Relaxed structures: Pm-3m SrTiO3(100) on Fm-3m BaTe(100)

8 cells of SrTiO3(100) on 5 of BaTe(100), with [01-1] along [01-3]; the film is strained by +0.6% and +0.6% in the plane and −0.1% along its normal. The learned potential PET-MAD placed the film on the substrate, for up to three pairs of terminations. DFT then relaxed up to 6 Å on each side of the interface, with the rest of the substrate held and the rest of the film rigid, and the same atoms of each slab alone.

The interface (30 Ba, 120 O, 40 Sr, 30 Te and 40 Ti atoms), relaxed in r2SCAN+rVV10:
260
Lattice="4.9642 9.9285 0 -9.9285 4.9642 0 0 0 51.2" pbc="T T F"
Ba -2.476 2.485 6.741
Te -9.924 4.969 6.661
Te -4.959 4.969 6.661
Te 0.005 4.969 6.661
Ba -7.44 7.449 6.741
Ba -2.476 7.449 6.741
Ba 2.488 7.449 6.741
Te -4.959 9.933 6.661
Te 0.005 9.933 6.661
Ba -2.476 12.414 6.741
Ba -9.922 4.97 10.142
Ba -4.958 4.97 10.142
Ba 0.006 4.97 10.142
Ba -4.958 9.934 10.142
Ba 0.007 9.934 10.142
Te -2.478 2.489 10.162
Te -7.443 7.453 10.162
Te -2.478 7.453 10.162
Te 2.486 7.453 10.162
Te -2.478 12.417 10.162
Te 0 0 13.664
Ba -2.482 2.482 13.664
Te -4.964 4.964 13.664
Te 0 4.964 13.664
Ba -7.446 7.446 13.664
Ba -2.482 7.446 13.664
Ba 2.482 7.446 13.664
Te -4.964 9.928 13.664
Te 0 9.928 13.664
Ba -2.482 12.411 13.664
Ba 0 0 17.174
Te -2.482 2.482 17.174
Ba -4.964 4.964 17.174
Ba 0 4.964 17.174
Te -7.446 7.446 17.174
Te -2.482 7.446 17.174
Te 2.482 7.446 17.174
Ba -4.964 9.928 17.174
Ba 0 9.928 17.174
Te -2.482 12.411 17.174
Te -4.952 4.966 20.633
Ba -7.46 7.483 20.648
Ba -2.492 12.436 20.646
Ba -2.447 2.469 20.668
Ba -2.489 7.417 20.681
Ba 2.446 7.43 20.695
Te -0.02 9.919 20.669
Te 4.961 9.926 20.707
Te -4.962 9.952 20.698
Te -0.021 4.955 20.756
Te -2.451 2.272 24.145
Ba -4.833 4.919 24.075
Te -7.32 7.593 24.083
Ba -0.15 9.782 24.082
Te -2.392 12.545 24.069
Te -2.607 7.401 24.208
Te 2.274 7.431 24.201
Ba -5.089 10.168 24.207
Ba -9.723 5.135 24.278
Ba -0.06 4.793 24.653
O 0.406 2.553 26.817
O -4.334 5.223 26.828
O -4.508 11.257 26.778
O 1.755 4.999 26.898
O -0.625 6.371 26.896
Ti -7.412 8.29 26.918
O 0.521 8.902 26.933
O 4.315 9.872 26.855
Ti -1.39 2.225 26.977
O -1.897 3.951 27.025
Ti 1.095 7.175 27.016
O -5.648 8.814 26.987
Ti -2.669 5.956 27.076
O -6.923 6.271 27.137
O -1.943 10.129 27.069
Ti -6.455 4.5 27.209
Ti -3.686 9.58 27.219
O -0.626 12.6 27.234
Ti -5.172 13.087 27.194
Ti -0.044 10.876 27.29
O 1.743 11.315 27.294
O -3.15 13.759 27.269
O 3.002 7.556 27.375
O -3.175 7.692 27.442
Sr -0.06 4.578 28.803
Sr -8.872 5.838 28.798
O -1.258 2.025 28.939
Sr -3.753 3.4 28.925
Sr -5.137 7.03 28.92
O -7.58 8.207 28.923
Sr 2.415 9.534 28.942
Sr -6.384 10.667 28.926
O -6.131 4.55 29.023
O -2.511 5.694 28.957
O 1.037 6.993 28.952
Sr -1.291 8.262 29.006
O -3.871 9.74 29.002
O -4.978 13.091 29.019
O -0.153 10.604 29.059
Sr -2.559 12.019 29.053
Ti -1.309 2.109 30.894
O 0.572 2.563 30.947
O -1.86 3.903 30.918
O 1.712 5.107 30.895
Ti -2.601 5.811 30.926
O -6.823 6.403 30.943
Ti 1.114 7.04 30.919
O 3.045 7.537 30.905
O -3.246 7.611 30.852
Ti -7.562 8.28 30.891
O -5.689 8.918 30.898
O 4.197 10.054 30.903
O 1.758 11.402 30.903
O -0.753 12.549 30.94
O -3.172 13.891 30.911
Ti -6.333 4.586 30.958
O -4.37 5.079 30.97
O -0.73 6.45 30.968
O 0.618 8.871 30.96
Ti -3.818 9.554 30.98
O -1.936 10.028 30.969
Ti -0.068 10.792 30.989
O -4.35 11.374 31.046
Ti -5.099 13.234 30.956
O -1.325 2.048 32.871
Sr -3.808 3.289 32.871
O -6.29 4.53 32.871
Sr -0.084 4.53 32.871
Sr -8.772 5.771 32.871
O -2.566 5.771 32.871
Sr -5.049 7.012 32.871
O 1.157 7.012 32.871
O -7.531 8.253 32.871
Sr -1.325 8.253 32.871
O -3.807 9.494 32.871
Sr 2.398 9.494 32.871
Sr -6.29 10.735 32.871
O -0.084 10.735 32.871
Sr -2.566 11.976 32.871
O -5.049 13.217 32.871
Ti -1.325 2.048 34.82
O 0.536 2.668 34.82
O -1.946 3.909 34.82
Ti -6.29 4.53 34.82
O -4.428 5.151 34.82
O 1.777 5.151 34.82
Ti -2.566 5.771 34.82
O -6.91 6.392 34.82
O -0.705 6.392 34.82
Ti 1.157 7.012 34.82
O -3.187 7.633 34.82
O 3.018 7.633 34.82
Ti -7.531 8.253 34.82
O -5.669 8.874 34.82
O 0.536 8.874 34.82
Ti -3.807 9.494 34.82
O -1.946 10.115 34.82
O 4.259 10.115 34.82
Ti -0.084 10.735 34.82
O -4.428 11.356 34.82
O 1.777 11.356 34.82
O -0.705 12.597 34.82
Ti -5.049 13.217 34.82
O -3.187 13.838 34.82
O -1.325 2.048 36.768
Sr -3.808 3.289 36.768
O -6.29 4.53 36.768
Sr -0.084 4.53 36.768
Sr -8.772 5.771 36.768
O -2.566 5.771 36.768
Sr -5.049 7.012 36.768
O 1.157 7.012 36.768
O -7.531 8.253 36.768
Sr -1.325 8.253 36.768
O -3.807 9.494 36.768
Sr 2.398 9.494 36.768
Sr -6.29 10.735 36.768
O -0.084 10.735 36.768
Sr -2.566 11.976 36.768
O -5.049 13.217 36.768
Ti -1.325 2.048 38.717
O 0.536 2.668 38.717
O -1.946 3.909 38.717
Ti -6.29 4.53 38.717
O -4.428 5.151 38.717
O 1.777 5.151 38.717
Ti -2.566 5.771 38.717
O -6.91 6.392 38.717
O -0.705 6.392 38.717
Ti 1.157 7.012 38.717
O -3.187 7.633 38.717
O 3.018 7.633 38.717
Ti -7.531 8.253 38.717
O -5.669 8.874 38.717
O 0.536 8.874 38.717
Ti -3.807 9.494 38.717
O -1.946 10.115 38.717
O 4.259 10.115 38.717
Ti -0.084 10.735 38.717
O -4.428 11.356 38.717
O 1.777 11.356 38.717
O -0.705 12.597 38.717
Ti -5.049 13.217 38.717
O -3.187 13.838 38.717
O -1.329 2.046 40.646
Sr -3.8 3.291 40.602
O -6.293 4.528 40.646
Sr -0.076 4.532 40.602
Sr -8.764 5.773 40.602
O -2.57 5.769 40.646
Sr -5.041 7.014 40.602
O 1.153 7.01 40.646
O -7.534 8.251 40.646
Sr -1.317 8.255 40.602
O -3.811 9.492 40.646
Sr 2.406 9.496 40.602
Sr -6.282 10.738 40.602
O -0.088 10.733 40.646
Sr -2.558 11.979 40.602
O -5.052 13.215 40.646
O 0.534 2.667 42.605
O -1.945 3.909 42.606
O -4.43 5.149 42.605
O 1.778 5.149 42.606
O -6.91 6.391 42.606
O -0.707 6.39 42.605
O -3.186 7.632 42.606
O 3.016 7.631 42.605
O -5.671 8.872 42.605
O 0.537 8.873 42.606
O -1.948 10.113 42.605
O 4.26 10.114 42.606
O -4.427 11.355 42.606
O 1.775 11.354 42.605
O -0.704 12.596 42.606
O -3.189 13.836 42.605
Ti -1.309 2.058 42.652
Ti -6.274 4.54 42.652
Ti -2.55 5.781 42.652
Ti 1.173 7.022 42.652
Ti -7.515 8.263 42.652
Ti -3.792 9.504 42.652
Ti -0.068 10.745 42.652
Ti -5.032 13.227 42.652
Sr -3.791 3.299 44.324
Sr -0.068 4.54 44.324
Sr -8.756 5.781 44.324
Sr -5.032 7.022 44.324
Sr -1.309 8.263 44.324
Sr 2.414 9.504 44.324
Sr -6.274 10.745 44.324
Sr -2.55 11.986 44.324
O -1.333 2.042 44.545
O -6.297 4.524 44.545
O -2.574 5.765 44.545
O 1.15 7.006 44.545
O -7.538 8.247 44.545
O -3.815 9.488 44.545
O -0.092 10.729 44.545
O -5.056 13.212 44.545

The strained slab of Pm-3m SrTiO3(100) alone (120 O, 40 Sr and 40 Ti atoms), relaxed in r2SCAN+rVV10:
200
Lattice="4.9642 9.9285 0 -9.9285 4.9642 0 0 0 30.72" pbc="T T F"
O 0.598 2.65 6.627
O -1.89 3.88 6.629
O -4.366 5.132 6.627
O 1.823 5.119 6.623
O -6.854 6.362 6.628
O -0.647 6.383 6.624
O -3.141 7.601 6.623
O 3.08 7.614 6.628
O 0.593 8.844 6.628
O -5.612 8.865 6.624
O -1.884 10.096 6.628
O 4.306 10.083 6.624
O -4.372 11.326 6.628
O 1.835 11.347 6.624
O -0.659 12.565 6.624
O -3.129 13.829 6.623
Ti -1.414 2.097 6.705
Ti -6.379 4.579 6.705
Ti -2.655 5.822 6.705
Ti 1.068 7.061 6.705
Ti -7.619 8.305 6.705
Ti -3.897 9.543 6.705
Ti -0.172 10.786 6.705
Ti -5.137 13.268 6.705
Sr -3.852 3.321 8.428
Sr -0.132 4.557 8.429
Sr -8.816 5.803 8.429
Sr -5.096 7.039 8.428
Sr -1.37 8.285 8.428
Sr 2.351 9.521 8.428
Sr -6.334 10.767 8.429
Sr -2.613 12.003 8.428
O -1.3 2.036 8.541
O -6.266 4.518 8.541
O -2.54 5.767 8.541
O 1.181 7 8.541
O -7.504 8.249 8.541
O -3.783 9.482 8.541
O -0.057 10.73 8.541
O -5.021 13.213 8.541
Ti -1.398 2.086 10.504
O 0.53 2.759 10.489
O -2.018 3.867 10.488
Ti -6.361 4.568 10.504
O -4.435 5.24 10.489
O 1.9 5.174 10.494
Ti -2.633 5.819 10.504
O -6.983 6.349 10.488
O -0.647 6.286 10.494
Ti 1.085 7.05 10.504
O -3.065 7.656 10.494
O 3.012 7.723 10.489
Ti -7.598 8.3 10.504
O -5.611 8.768 10.493
O 0.463 8.832 10.489
Ti -3.88 9.532 10.504
O 4.382 10.138 10.494
O -1.952 10.205 10.489
Ti -0.152 10.782 10.504
O -4.501 11.313 10.489
O 1.835 11.25 10.494
O -0.583 12.62 10.494
Ti -5.115 13.265 10.504
O -3.129 13.732 10.494
O -1.33 2.055 12.428
Sr -3.812 3.297 12.428
O -6.294 4.538 12.428
Sr -0.089 4.538 12.428
Sr -8.776 5.779 12.428
O -2.571 5.779 12.428
Sr -5.053 7.02 12.428
O 1.152 7.02 12.428
O -7.535 8.261 12.428
Sr -1.33 8.261 12.428
O -3.812 9.502 12.428
Sr 2.393 9.502 12.428
Sr -6.294 10.743 12.428
O -0.089 10.743 12.428
Sr -2.571 11.984 12.428
O -5.053 13.225 12.428
Ti -1.33 2.055 14.376
O 0.532 2.676 14.376
O -1.951 3.917 14.376
Ti -6.294 4.538 14.376
O -4.433 5.158 14.376
O 1.773 5.158 14.376
Ti -2.571 5.779 14.376
O -6.915 6.399 14.376
O -0.71 6.399 14.376
Ti 1.152 7.02 14.376
O -3.192 7.64 14.376
O 3.014 7.64 14.376
Ti -7.535 8.261 14.376
O -5.674 8.881 14.376
O 0.531 8.881 14.376
Ti -3.812 9.502 14.376
O -1.951 10.122 14.376
O 4.255 10.122 14.376
Ti -0.089 10.743 14.376
O -4.433 11.363 14.376
O 1.773 11.363 14.376
O -0.71 12.604 14.376
Ti -5.053 13.225 14.376
O -3.192 13.846 14.376
O -1.33 2.055 16.325
Sr -3.812 3.297 16.325
O -6.294 4.538 16.325
Sr -0.089 4.538 16.325
Sr -8.776 5.779 16.325
O -2.571 5.779 16.325
Sr -5.053 7.02 16.325
O 1.152 7.02 16.325
O -7.535 8.261 16.325
Sr -1.33 8.261 16.325
O -3.812 9.502 16.325
Sr 2.393 9.502 16.325
Sr -6.294 10.743 16.325
O -0.089 10.743 16.325
Sr -2.571 11.984 16.325
O -5.053 13.225 16.325
Ti -1.33 2.055 18.273
O 0.532 2.676 18.273
O -1.951 3.917 18.273
Ti -6.294 4.538 18.273
O -4.433 5.158 18.273
O 1.773 5.158 18.273
Ti -2.571 5.779 18.273
O -6.915 6.399 18.273
O -0.71 6.399 18.273
Ti 1.152 7.02 18.273
O -3.192 7.64 18.273
O 3.014 7.64 18.273
Ti -7.535 8.261 18.273
O -5.674 8.881 18.273
O 0.531 8.881 18.273
Ti -3.812 9.502 18.273
O -1.951 10.122 18.273
O 4.255 10.122 18.273
Ti -0.089 10.743 18.273
O -4.433 11.363 18.273
O 1.773 11.363 18.273
O -0.71 12.604 18.273
Ti -5.053 13.225 18.273
O -3.192 13.846 18.273
O -1.334 2.053 20.202
Sr -3.804 3.299 20.158
O -6.298 4.535 20.202
Sr -0.081 4.54 20.158
Sr -8.768 5.781 20.158
O -2.575 5.777 20.202
Sr -5.045 7.022 20.158
O 1.148 7.018 20.202
O -7.539 8.259 20.202
Sr -1.322 8.263 20.158
O -3.816 9.5 20.202
Sr 2.401 9.504 20.158
Sr -6.286 10.745 20.158
O -0.093 10.741 20.202
Sr -2.563 11.986 20.158
O -5.057 13.223 20.202
Ti -1.314 2.066 22.208
O 0.529 2.675 22.162
O -1.95 3.916 22.163
Ti -6.278 4.548 22.208
O -4.435 5.157 22.162
O 1.773 5.157 22.163
Ti -2.555 5.789 22.208
O -6.914 6.398 22.163
O -0.712 6.398 22.162
Ti 1.168 7.03 22.208
O -3.191 7.639 22.163
O 3.012 7.639 22.162
Ti -7.519 8.271 22.208
O -5.676 8.88 22.162
O 0.532 8.88 22.163
Ti -3.796 9.512 22.208
O -1.953 10.121 22.162
O 4.255 10.121 22.163
Ti -0.073 10.753 22.208
O -4.432 11.362 22.163
O 1.77 11.362 22.162
O -0.709 12.603 22.163
Ti -5.037 13.235 22.208
O -3.194 13.844 22.162
Sr -3.796 3.307 23.881
Sr -0.073 4.548 23.881
Sr -8.76 5.789 23.881
Sr -5.037 7.03 23.881
Sr -1.314 8.271 23.881
Sr 2.409 9.512 23.881
Sr -6.278 10.753 23.881
Sr -2.555 11.994 23.881
O -1.337 2.05 24.102
O -6.302 4.532 24.102
O -2.578 5.773 24.102
O 1.145 7.014 24.102
O -7.543 8.255 24.102
O -3.819 9.496 24.102
O -0.096 10.737 24.102
O -5.061 13.219 24.102

The interface (30 Ba, 120 O, 40 Sr, 30 Te and 40 Ti atoms), relaxed in r2SCAN+rVV10:
260
Lattice="4.9642 9.9285 0 -9.9285 4.9642 0 0 0 51.2" pbc="T T F"
Ba -2.476 2.485 6.649
Te -9.924 4.969 6.57
Te -4.959 4.969 6.57
Te 0.005 4.969 6.57
Ba -7.44 7.449 6.649
Ba -2.476 7.449 6.649
Ba 2.488 7.449 6.649
Te -4.959 9.933 6.57
Te 0.005 9.933 6.57
Ba -2.476 12.414 6.649
Te -2.478 2.489 10.071
Ba -9.922 4.97 10.05
Ba -4.958 4.97 10.05
Ba 0.006 4.97 10.05
Te -7.443 7.453 10.071
Te -2.478 7.453 10.071
Te 2.486 7.453 10.071
Ba -4.958 9.934 10.05
Ba 0.007 9.934 10.05
Te -2.478 12.417 10.071
Te 0 0 13.573
Ba -2.482 2.482 13.573
Te -4.964 4.964 13.573
Te 0 4.964 13.573
Ba -7.446 7.446 13.573
Ba -2.482 7.446 13.573
Ba 2.482 7.446 13.573
Te -4.964 9.928 13.573
Te 0 9.928 13.573
Ba -2.482 12.411 13.573
Ba 0 0 17.083
Te -2.482 2.482 17.083
Ba -4.964 4.964 17.083
Ba 0 4.964 17.083
Te -7.446 7.446 17.083
Te -2.482 7.446 17.083
Te 2.482 7.446 17.083
Ba -4.964 9.928 17.083
Ba 0 9.928 17.083
Te -2.482 12.411 17.083
Ba -2.479 2.478 20.618
Te 0.011 4.949 20.627
Te -9.921 4.97 20.564
Te -4.966 4.953 20.562
Ba -2.44 7.436 20.566
Ba 2.446 7.45 20.565
Ba -7.443 7.471 20.598
Te -4.962 9.926 20.579
Te -0.005 9.938 20.627
Ba -2.481 12.379 20.599
Ba -0.073 0.098 23.941
Ba -4.886 4.855 23.934
Te -2.508 7.361 24.002
Te 2.519 7.519 24
Ba -4.958 9.925 24.013
Te -7.343 7.447 24.117
Te -2.578 12.403 24.118
Te -2.478 2.477 24.168
Ba 0.163 5.077 24.31
Ba -0.147 9.801 24.312
O -0.505 9.505 26.948
O 0.546 5.361 26.951
O -3.339 4.461 27.176
O -4.44 8.162 27.177
O 3.388 10.408 27.172
O -5.45 11.651 27.173
O -8.154 6.653 27.284
Sr -1.955 6.822 27.292
Sr 1.993 8.058 27.291
O -1.719 13.171 27.282
Sr -0.581 2.964 27.351
Sr -6.855 9.226 27.355
Sr -3.027 10.619 27.353
Sr 0.625 11.915 27.351
Sr -5.657 5.636 27.468
Sr -4.225 14.21 27.467
O 0.02 7.43 28.87
O -2.459 2.466 28.992
Ti -3.104 4.369 29.041
O -1.247 4.964 29.019
Ti 0.604 5.567 29.003
O 2.471 6.163 28.984
O -2.428 8.705 28.982
Ti -0.564 9.318 29.007
O 1.294 9.895 29.016
Ti 3.146 10.514 29.039
Ti -5.554 11.743 29.047
O 1.225 3.708 29.091
O -3.712 6.24 29.14
Ti -8.079 6.812 29.136
O -6.21 7.456 29.139
Ti -4.331 8.101 29.05
O 3.761 8.624 29.132
O -1.176 11.155 29.092
O -3.673 12.373 29.129
Ti -1.806 13.04 29.136
O -4.942 9.914 29.21
O 0.008 1.219 29.261
O -4.924 3.717 29.265
O -7.422 4.949 29.265
O 0.61 5.62 30.979
O -0.564 9.245 30.978
Sr -0.619 3.092 31.095
O -3.021 4.338 31.056
Sr -5.548 5.593 31.122
Sr -1.856 6.816 31.079
O -8.043 6.862 31.1
O -4.28 8.068 31.066
Sr 1.902 8.056 31.077
Sr -6.798 9.3 31.098
Sr -3.087 10.538 31.098
O 3.068 10.525 31.054
O -5.601 11.763 31.064
Sr 0.664 11.783 31.096
O -1.841 12.962 31.1
Sr -4.335 14.245 31.121
O 0.023 1.229 32.988
O -2.459 2.47 32.988
O -4.941 3.711 32.988
O 1.264 3.711 32.988
Ti -3.08 4.331 32.988
O -7.424 4.952 32.988
O -1.218 4.952 32.988
Ti 0.643 5.572 32.988
O -3.7 6.193 32.988
O 2.505 6.193 32.988
Ti -8.044 6.814 32.988
O -6.183 7.434 32.988
O 0.023 7.434 32.988
Ti -4.321 8.055 32.988
O -2.459 8.675 32.988
O 3.746 8.675 32.988
Ti -0.598 9.296 32.988
O -4.941 9.916 32.988
O 1.264 9.916 32.988
Ti 3.125 10.537 32.988
O -1.218 11.157 32.988
Ti -5.562 11.778 32.988
O -3.7 12.398 32.988
Ti -1.839 13.019 32.988
Sr -0.598 3.09 34.937
O -3.08 4.331 34.937
Sr -5.562 5.572 34.937
O 0.643 5.572 34.937
O -8.044 6.814 34.937
Sr -1.839 6.813 34.937
O -4.321 8.055 34.937
Sr 1.884 8.055 34.937
Sr -6.803 9.296 34.937
O -0.598 9.296 34.937
Sr -3.08 10.537 34.937
O 3.125 10.537 34.937
O -5.562 11.778 34.937
Sr 0.643 11.778 34.937
O -1.839 13.019 34.937
Sr -4.321 14.26 34.937
O 0.023 1.229 36.886
O -2.459 2.47 36.886
O -4.941 3.711 36.886
O 1.264 3.711 36.886
Ti -3.08 4.331 36.886
O -7.424 4.952 36.886
O -1.218 4.952 36.886
Ti 0.643 5.572 36.886
O -3.7 6.193 36.886
O 2.505 6.193 36.886
Ti -8.044 6.814 36.886
O -6.183 7.434 36.886
O 0.023 7.434 36.886
Ti -4.321 8.055 36.886
O -2.459 8.675 36.886
O 3.746 8.675 36.886
Ti -0.598 9.296 36.886
O -4.941 9.916 36.886
O 1.264 9.916 36.886
Ti 3.125 10.537 36.886
O -1.218 11.157 36.886
Ti -5.562 11.778 36.886
O -3.7 12.398 36.886
Ti -1.839 13.019 36.886
Sr -0.598 3.09 38.834
O -3.08 4.331 38.834
Sr -5.562 5.572 38.834
O 0.643 5.572 38.834
O -8.044 6.814 38.834
Sr -1.839 6.813 38.834
O -4.321 8.055 38.834
Sr 1.884 8.055 38.834
Sr -6.803 9.296 38.834
O -0.598 9.296 38.834
Sr -3.08 10.537 38.834
O 3.125 10.537 38.834
O -5.562 11.778 38.834
Sr 0.643 11.778 38.834
O -1.839 13.019 38.834
Sr -4.321 14.26 38.834
O 0.055 1.213 40.768
O -2.429 2.453 40.768
O -4.909 3.695 40.768
O 1.294 3.694 40.768
Ti -3.147 4.361 40.751
O -7.393 4.935 40.768
O -1.186 4.936 40.768
Ti 0.576 5.602 40.751
O -3.67 6.176 40.768
O 2.537 6.177 40.768
Ti -8.111 6.843 40.751
O -6.15 7.418 40.768
O 0.053 7.417 40.768
Ti -4.388 8.084 40.751
O -2.427 8.659 40.768
O 3.776 8.659 40.768
Ti -0.665 9.325 40.751
O -4.911 9.9 40.768
O 1.296 9.901 40.768
Ti 3.058 10.566 40.751
O -1.188 11.141 40.768
Ti -5.629 11.807 40.751
O -3.668 12.383 40.768
Ti -1.906 13.048 40.751
O -3.051 4.317 42.713
O 0.672 5.558 42.713
O -8.015 6.8 42.713
O -4.292 8.041 42.713
O -0.569 9.282 42.713
O 3.154 10.523 42.713
O -5.533 11.764 42.713
O -1.81 13.005 42.713
Sr -0.637 3.114 42.818
Sr -5.602 5.596 42.818
Sr -1.878 6.837 42.818
Sr 1.845 8.078 42.818
Sr -6.843 9.319 42.818
Sr -3.12 10.56 42.818
Sr 0.604 11.801 42.818
Sr -4.361 14.283 42.818
Ti -3.161 4.374 44.548
Ti 0.562 5.615 44.548
Ti -8.125 6.856 44.548
Ti -4.402 8.097 44.548
Ti -0.679 9.338 44.548
Ti 3.044 10.579 44.548
Ti -5.643 11.82 44.548
Ti -1.92 13.061 44.548
O 0.087 1.21 44.636
O -2.405 2.433 44.638
O -4.878 3.692 44.636
O 1.318 3.674 44.638
O -7.369 4.915 44.638
O -1.155 4.933 44.636
O -3.646 6.156 44.638
O 2.569 6.174 44.636
O -6.119 7.415 44.636
O 0.077 7.397 44.638
O 3.8 8.638 44.638
O -2.396 8.656 44.636
O -4.887 9.879 44.638
O 1.328 9.897 44.636
O -1.164 11.12 44.638
O -3.637 12.379 44.636

The strained slab of Pm-3m SrTiO3(100) alone (120 O, 40 Sr and 40 Ti atoms), relaxed in r2SCAN+rVV10:
200
Lattice="4.9642 9.9285 0 -9.9285 4.9642 0 0 0 30.72" pbc="T T F"
O -3.079 4.329 6.618
O 0.644 5.571 6.618
O -8.043 6.812 6.618
O -4.32 8.053 6.618
O -0.597 9.294 6.618
O 3.126 10.535 6.618
O -5.561 11.776 6.618
O -1.838 13.017 6.618
Sr -0.597 3.091 6.84
Sr -5.562 5.574 6.84
Sr -1.838 6.815 6.84
Sr 1.885 8.056 6.84
Sr -6.803 9.297 6.84
Sr -3.079 10.538 6.84
Sr 0.644 11.779 6.84
Sr -4.321 14.261 6.84
Ti -3.08 4.332 8.515
Ti 0.643 5.573 8.515
Ti -8.045 6.814 8.515
Ti -4.321 8.055 8.515
Ti -0.598 9.296 8.515
Ti 3.125 10.537 8.515
Ti -5.562 11.778 8.515
Ti -1.839 13.019 8.515
O 0.023 1.228 8.56
O -2.459 2.469 8.56
O -4.941 3.71 8.56
O 1.264 3.71 8.56
O -7.423 4.951 8.56
O -1.218 4.951 8.56
O -3.7 6.192 8.56
O 2.506 6.192 8.56
O -6.182 7.433 8.56
O 0.023 7.433 8.56
O -2.459 8.674 8.56
O 3.746 8.674 8.56
O -4.941 9.915 8.56
O 1.264 9.915 8.56
O -1.218 11.156 8.56
O -3.7 12.397 8.56
O -3.079 4.33 10.514
O 0.644 5.571 10.514
O -8.044 6.813 10.514
O -4.32 8.054 10.514
O -0.597 9.295 10.514
O 3.126 10.536 10.514
O -5.561 11.777 10.514
O -1.838 13.018 10.514
Sr -0.596 3.09 10.565
Sr -5.56 5.572 10.565
Sr -1.837 6.813 10.565
Sr 1.886 8.054 10.565
Sr -6.801 9.295 10.565
Sr -3.078 10.536 10.565
Sr 0.645 11.777 10.565
Sr -4.319 14.26 10.565
O 0.024 1.228 12.449
O -2.459 2.469 12.449
O -4.941 3.71 12.449
O 1.265 3.71 12.449
Ti -3.079 4.331 12.449
O -7.423 4.951 12.449
O -1.218 4.951 12.449
Ti 0.644 5.572 12.449
O -3.7 6.192 12.449
O 2.506 6.192 12.449
Ti -8.043 6.813 12.449
O -6.182 7.434 12.449
O 0.023 7.433 12.449
Ti -4.32 8.054 12.449
O -2.459 8.675 12.449
O 3.747 8.674 12.449
Ti -0.597 9.295 12.449
O -4.941 9.916 12.449
O 1.265 9.916 12.449
Ti 3.126 10.536 12.449
O -1.218 11.157 12.449
Ti -5.561 11.777 12.449
O -3.7 12.398 12.449
Ti -1.838 13.018 12.449
Sr -0.597 3.09 14.398
O -3.079 4.331 14.398
Sr -5.561 5.572 14.398
O 0.644 5.572 14.398
O -8.043 6.813 14.398
Sr -1.838 6.813 14.398
O -4.32 8.054 14.398
Sr 1.885 8.054 14.398
Sr -6.802 9.295 14.398
O -0.597 9.295 14.398
Sr -3.079 10.536 14.398
O 3.126 10.536 14.398
O -5.561 11.777 14.398
Sr 0.644 11.777 14.398
O -1.838 13.018 14.398
Sr -4.32 14.259 14.398
O 0.024 1.228 16.346
O -2.459 2.469 16.346
O -4.941 3.71 16.346
O 1.265 3.71 16.346
Ti -3.079 4.331 16.346
O -7.423 4.951 16.346
O -1.218 4.951 16.346
Ti 0.644 5.572 16.346
O -3.7 6.192 16.346
O 2.506 6.192 16.346
Ti -8.043 6.813 16.346
O -6.182 7.434 16.346
O 0.023 7.433 16.346
Ti -4.32 8.054 16.346
O -2.459 8.675 16.346
O 3.747 8.674 16.346
Ti -0.597 9.295 16.346
O -4.941 9.916 16.346
O 1.265 9.916 16.346
Ti 3.126 10.536 16.346
O -1.218 11.157 16.346
Ti -5.561 11.777 16.346
O -3.7 12.398 16.346
Ti -1.838 13.018 16.346
Sr -0.597 3.09 18.295
O -3.079 4.331 18.295
Sr -5.561 5.572 18.295
O 0.644 5.572 18.295
O -8.043 6.813 18.295
Sr -1.838 6.813 18.295
O -4.32 8.054 18.295
Sr 1.885 8.054 18.295
Sr -6.802 9.295 18.295
O -0.597 9.295 18.295
Sr -3.079 10.536 18.295
O 3.126 10.536 18.295
O -5.561 11.777 18.295
Sr 0.644 11.777 18.295
O -1.838 13.018 18.295
Sr -4.32 14.259 18.295
O 0.056 1.213 20.229
O -2.428 2.453 20.228
O -4.909 3.695 20.229
O 1.295 3.694 20.228
Ti -3.146 4.36 20.212
O -7.392 4.935 20.228
O -1.185 4.936 20.229
Ti 0.577 5.601 20.212
O -3.669 6.176 20.228
O 2.538 6.177 20.229
Ti -8.11 6.843 20.212
O -6.15 7.418 20.229
O 0.054 7.417 20.228
Ti -4.387 8.084 20.212
O -2.426 8.659 20.229
O 3.777 8.658 20.228
Ti -0.664 9.325 20.212
O -4.91 9.899 20.228
O 1.297 9.9 20.229
Ti 3.059 10.566 20.212
O -1.187 11.14 20.228
Ti -5.628 11.807 20.212
O -3.667 12.382 20.229
Ti -1.905 13.048 20.212
O -3.05 4.317 22.174
O 0.673 5.558 22.174
O -8.015 6.799 22.174
O -4.292 8.04 22.174
O -0.568 9.281 22.174
O 3.155 10.522 22.174
O -5.533 11.763 22.174
O -1.809 13.004 22.174
Sr -0.637 3.113 22.278
Sr -5.601 5.595 22.278
Sr -1.878 6.836 22.278
Sr 1.845 8.077 22.278
Sr -6.842 9.319 22.278
Sr -3.119 10.559 22.278
Sr 0.604 11.801 22.278
Sr -4.36 14.283 22.278
Ti -3.16 4.373 24.009
Ti 0.563 5.615 24.009
Ti -8.124 6.856 24.009
Ti -4.401 8.097 24.009
Ti -0.678 9.338 24.009
Ti 3.045 10.579 24.009
Ti -5.642 11.82 24.009
Ti -1.919 13.061 24.009
O 0.087 1.209 24.097
O -2.404 2.432 24.099
O -4.877 3.692 24.097
O 1.319 3.673 24.099
O -7.368 4.915 24.099
O -1.154 4.933 24.097
O -3.645 6.155 24.099
O 2.569 6.174 24.097
O -6.118 7.415 24.097
O 0.078 7.397 24.099
O 3.801 8.638 24.099
O -2.395 8.656 24.097
O -4.886 9.879 24.099
O 1.328 9.897 24.097
O -1.163 11.12 24.099
O -3.636 12.379 24.097
